Relaxed structures from a DFT study of these cases:
- Ge in place of one Si atom in the top plane of the Si-terminated tetragonal WSi2(112) surface
- Ge in place of one Si atom 0.5 Å below the Si-terminated tetragonal WSi2(112) surface
- Ge in place of one Si atom 2.5 Å below the Si-terminated tetragonal WSi2(112) surface
- Ge in place of one Si atom 4.4 Å below the Si-terminated tetragonal WSi2(112) surface

They can include metastable forms, forms that only their symmetry keeps from distorting, and reference structures, such as a clean host or a free molecule. Many lattices were held, and may come from another functional. Learned potentials proposed many of the starting structures, and made any amorphous part.

A slab (1 Ge, 47 Si and 20 W atoms), relaxed in rev-vdW-DF2 with the first 20 atoms held:
68
Lattice="9.1245 0 0 -4.5622 9.0855 0 0 0 24" pbc="T T F"
Si 2.281 3.577 5.5
Si 6.843 3.577 5.5
Si -2.281 8.12 5.5
Si 2.281 8.12 5.5
Si 0 2.423 6.17
Si 4.562 2.423 6.17
Si 0 6.966 6.17
Si 4.562 6.966 6.17
W 2.281 1.302 6.821
W 6.843 1.302 6.821
W -2.281 5.844 6.821
W 2.281 5.844 6.821
Si 0 0.18 7.473
Si 4.562 0.18 7.473
Si 0 4.723 7.473
Si 4.562 4.723 7.473
Si 2.281 3.569 8.143
Si 6.843 3.569 8.143
Si -2.281 8.111 8.143
Si 2.281 8.111 8.143
W 0 2.437 8.81
W 4.562 2.438 8.811
W 0.001 6.981 8.809
W 4.561 6.98 8.809
Si 2.281 1.301 9.42
Si 6.843 1.302 9.42
Si -2.282 5.843 9.42
Si 2.28 5.843 9.419
Si 0.003 0.157 10.109
Si 4.563 0.157 10.109
Si 0.001 4.699 10.11
Si 4.565 4.699 10.111
W 2.281 3.569 10.757
W 6.844 3.571 10.762
W -2.281 8.112 10.755
W 2.282 8.115 10.76
Si -0.004 2.446 11.467
Si 4.568 2.447 11.468
Si 0.002 6.988 11.464
Si 4.563 6.987 11.464
Si 2.284 1.294 12.101
Si 6.845 1.302 12.102
Si -2.278 5.832 12.097
Si 2.283 5.838 12.102
W 0.006 0.156 12.725
W 4.561 0.155 12.723
W 0.003 4.701 12.727
W 4.566 4.702 12.726
Si 2.289 3.549 13.343
Si -2.276 8.091 13.347
Si 6.841 3.557 13.42
Si 2.285 8.097 13.352
Si -0.015 2.466 14.266
Si 4.58 2.469 14.284
Si 0 7.007 14.252
Si 4.557 7.004 14.254
W 6.849 1.252 14.642
W 2.287 1.266 14.659
W -2.274 5.826 14.654
W 2.287 5.805 14.661
Si -0.017 0.183 15.344
Si 4.547 0.181 15.342
Si -0.025 4.728 15.343
Si 4.572 4.723 15.343
Si 2.183 3.487 15.844
Si -2.405 8.029 15.861
Si 2.165 8.03 15.86
Ge 6.786 3.46 16.187

A slab (1 Ge, 47 Si and 20 W atoms), relaxed in rev-vdW-DF2 with the first 20 atoms held:
68
Lattice="9.1245 0 0 -4.5622 9.0855 0 0 0 24" pbc="T T F"
Si 2.281 3.577 5.5
Si 6.843 3.577 5.5
Si -2.281 8.12 5.5
Si 2.281 8.12 5.5
Si 0 2.423 6.17
Si 4.562 2.423 6.17
Si 0 6.966 6.17
Si 4.562 6.966 6.17
W 2.281 1.302 6.821
W 6.843 1.302 6.821
W -2.281 5.844 6.821
W 2.281 5.844 6.821
Si 0 0.18 7.473
Si 4.562 0.18 7.473
Si 0 4.723 7.473
Si 4.562 4.723 7.473
Si 2.281 3.569 8.143
Si 6.843 3.569 8.143
Si -2.281 8.111 8.143
Si 2.281 8.111 8.143
W 0 2.436 8.813
W 4.562 2.438 8.811
W 0 6.981 8.81
W 4.562 6.982 8.812
Si 2.28 1.3 9.419
Si 6.844 1.3 9.419
Si -2.282 5.844 9.418
Si 2.281 5.844 9.418
Si 0.002 0.158 10.122
Si 4.564 0.157 10.108
Si 0.002 4.699 10.108
Si 4.564 4.7 10.108
W 2.28 3.57 10.757
W 6.845 3.57 10.757
W -2.282 8.114 10.761
W 2.282 8.113 10.761
Si 0 2.442 11.464
Si 4.564 2.447 11.461
Si 0 6.988 11.457
Si 4.562 6.99 11.462
Si 2.288 1.295 12.1
Si 6.839 1.296 12.101
Si -2.28 5.839 12.096
Si 2.281 5.839 12.097
W 4.565 0.157 12.728
W 0 4.703 12.728
W 4.562 4.707 12.728
W 0.003 0.161 12.751
Si 2.284 3.551 13.347
Si 6.848 3.551 13.348
Si -2.302 8.099 13.357
Si 2.305 8.099 13.357
Si 4.556 2.48 14.241
Si -0.001 7.002 14.21
Si -0.008 2.443 14.252
Si 4.563 6.993 14.254
W 2.311 1.271 14.656
W 6.824 1.272 14.656
W -2.269 5.802 14.655
W 2.276 5.799 14.657
Si 4.557 0.213 15.345
Si -0.026 4.709 15.343
Si 4.538 4.73 15.354
Ge -0.007 0.139 15.541
Si 2.123 3.473 15.858
Si 6.678 3.479 15.861
Si -2.157 8.005 15.862
Si 2.06 7.995 15.856

A slab (1 Ge, 47 Si and 20 W atoms), relaxed in rev-vdW-DF2 with the first 20 atoms held:
68
Lattice="9.1245 0 0 -4.5622 9.0855 0 0 0 24" pbc="T T F"
Si 2.281 3.577 5.5
Si 6.843 3.577 5.5
Si -2.281 8.12 5.5
Si 2.281 8.12 5.5
Si 0 2.423 6.17
Si 4.562 2.423 6.17
Si 0 6.966 6.17
Si 4.562 6.966 6.17
W 2.281 1.302 6.821
W 6.843 1.302 6.821
W -2.281 5.844 6.821
W 2.281 5.844 6.821
Si 0 0.18 7.473
Si 4.562 0.18 7.473
Si 0 4.723 7.473
Si 4.562 4.723 7.473
Si 2.281 3.569 8.143
Si 6.843 3.569 8.143
Si -2.281 8.111 8.143
Si 2.281 8.111 8.143
W 0.001 2.437 8.811
W 4.561 2.437 8.811
W 0.001 6.982 8.81
W 4.561 6.982 8.81
Si 2.281 1.302 9.42
Si 6.843 1.3 9.417
Si -2.281 5.844 9.418
Si 2.281 5.843 9.419
Si 0.003 0.158 10.111
Si 4.563 0.158 10.111
Si 0.002 4.701 10.111
Si 4.564 4.701 10.11
W 6.844 3.571 10.743
W 2.282 3.568 10.759
W -2.281 8.114 10.762
W 2.281 8.113 10.761
Si 0.002 2.448 11.466
Si 4.564 2.448 11.464
Si 0.004 6.989 11.464
Si 4.561 6.99 11.464
Si 2.284 1.295 12.104
Si 6.846 1.268 12.094
Si 2.284 5.84 12.101
Si -2.279 5.852 12.098
W 0.002 0.16 12.738
W 4.566 0.16 12.737
W 0.021 4.713 12.728
W 4.546 4.712 12.728
Ge 6.851 3.539 13.374
Si 2.285 3.55 13.354
Si -2.275 8.095 13.357
Si 2.286 8.087 13.359
Si 0.012 2.448 14.289
Si 4.544 2.448 14.278
Si -0.001 7.009 14.262
Si 4.56 7.01 14.258
W 6.85 1.233 14.686
W 2.29 1.261 14.669
W -2.274 5.826 14.677
W 2.29 5.801 14.669
Si -0.017 0.17 15.369
Si 4.54 0.168 15.367
Si -0.029 4.725 15.354
Si 4.547 4.73 15.351
Si 2.118 3.475 15.875
Si 6.638 3.456 15.943
Si -2.43 8.023 15.878
Si 2.13 8.005 15.882

A slab (1 Ge, 47 Si and 20 W atoms), relaxed in rev-vdW-DF2 with the first 20 atoms held:
68
Lattice="9.1245 0 0 -4.5622 9.0855 0 0 0 24" pbc="T T F"
Si 2.281 3.577 5.5
Si 6.843 3.577 5.5
Si -2.281 8.12 5.5
Si 2.281 8.12 5.5
Si 0 2.423 6.17
Si 4.562 2.423 6.17
Si 0 6.966 6.17
Si 4.562 6.966 6.17
W 2.281 1.302 6.821
W 6.843 1.302 6.821
W -2.281 5.844 6.821
W 2.281 5.844 6.821
Si 0 0.18 7.473
Si 4.562 0.18 7.473
Si 0 4.723 7.473
Si 4.562 4.723 7.473
Si 2.281 3.569 8.143
Si 6.843 3.569 8.143
Si -2.281 8.111 8.143
Si 2.281 8.111 8.143
W 0 2.436 8.811
W 4.562 2.44 8.795
W 0 6.978 8.81
W 4.562 6.982 8.813
Si 2.283 1.304 9.423
Si 6.841 1.304 9.423
Si -2.28 5.845 9.421
Si 2.279 5.845 9.421
Si 4.565 0.134 10.098
Si 0.002 0.156 10.111
Si 0.002 4.702 10.11
Si 4.565 4.711 10.108
W 2.266 3.579 10.76
W 6.86 3.579 10.76
W -2.28 8.114 10.764
W 2.281 8.114 10.765
Si 0.002 2.447 11.465
Ge 4.564 2.43 11.487
Si 0.001 6.983 11.469
Si 4.564 6.99 11.47
Si 2.26 1.283 12.115
Si 6.872 1.283 12.115
Si -2.277 5.837 12.106
Si 2.283 5.838 12.107
W 0.003 0.155 12.742
W 0.003 4.7 12.739
W 4.566 4.723 12.75
W 4.565 0.128 12.753
Si 2.291 3.553 13.358
Si 6.844 3.553 13.359
Si -2.271 8.089 13.361
Si 2.283 8.089 13.361
Si 0 2.468 14.263
Si 4.563 2.478 14.337
Si -0.002 7.002 14.257
Si 4.559 7.007 14.256
W 2.29 1.263 14.67
W 6.851 1.264 14.669
W -2.273 5.803 14.672
W 2.29 5.804 14.673
Si -0.022 0.185 15.367
Si 4.54 0.173 15.372
Si -0.015 4.724 15.363
Si 4.55 4.731 15.376
Si 2.133 3.474 15.879
Si 6.738 3.476 15.884
Si -2.455 8.014 15.875
Si 2.118 8.016 15.878
